Relaxed structures: P-3m1 MgI2(0001) on P-3m1 CaZn2P2(0001)

1 cell of MgI2(0001) on 1 of CaZn2P2(0001), with [2-1-10] along [11-20]; the film is strained by −3.6% and −3.6% in the plane and +2.1% along its normal. The learned potential PET-MAD placed the film on the substrate, for up to three pairs of terminations. DFT then relaxed up to 6 Å on each side of the interface, with the rest of the substrate held and the rest of the film rigid, and the same atoms of each slab alone.

The interface (4 Ca, 6 I, 3 Mg, 8 P and 8 Zn atoms), relaxed in r2SCAN+rVV10:
29
Lattice="4.0037 0 0 -2.0019 3.4673 0 0 0 60.48" pbc="T T F"
Zn 2 1.157 7.635
P -0.003 2.312 7.991
Ca 4.003 0 9.903
P 2.002 1.155 11.674
Zn 0 2.312 12.37
Zn 2.002 1.156 14.178
P 0 2.312 14.883
Ca 0 0 16.669
P 2.002 1.156 18.456
Zn 0 2.312 19.16
Zn 2.002 1.156 20.968
P 0 2.312 21.673
Ca 0 0 23.459
P 2.002 1.156 25.246
Zn 0 2.312 25.95
Zn 2.002 1.156 27.758
P 0 2.311 28.455
Ca 0 0 30.229
P 2.002 1.156 32.102
Zn 0 2.311 32.494
I 0.002 2.317 35.666
Mg 0.003 0.005 37.375
I 2.005 1.161 39.09
I 0.011 2.318 42.625
Mg 0.011 0.006 44.34
I 2.014 1.161 46.054
I 0.01 2.314 49.589
Mg 0.008 0.001 51.296
I 2.013 1.157 53.003

The strained slab of P-3m1 MgI2(0001) alone (6 I and 3 Mg atoms), relaxed in r2SCAN+rVV10:
9
Lattice="4.0037 0 0 -2.0019 3.4673 0 0 0 30.72" pbc="T T F"
I 0.011 2.312 6.696
Mg 0.011 0.002 8.405
I 2.013 1.156 10.114
I 0.017 2.32 13.646
Mg 0.017 0.009 15.361
I 2.019 1.164 17.076
I 0.015 2.316 20.61
Mg 0.014 0.003 22.318
I 2.018 1.16 24.024
